Relaxed crystal structures

Mn2FeNiBe4 (P4/mmm), relaxed in r2SCAN:
{"group": "P4/mmm", "cell": {"a": 3.705, "c": 5.584}, "sites": [["Mn", "1a", 0, 0, 0], ["Mn", "1d", 0.5, 0.5, 0.5], ["Fe", "1c", 0.5, 0.5, 0], ["Ni", "1b", 0, 0, 0.5], ["Be", "4i", 0, 0.5, 0.257]]}

Mg2MnRh (Fm-3m), relaxed in r2SCAN:
{"group": "Fm-3m", "cell": {"a": 6.336}, "sites": [["Mn", "4a", 0, 0, 0], ["Rh", "4b", 0.5, 0.5, 0.5], ["Mg", "8c", 0.25, 0.25, 0.25]]}
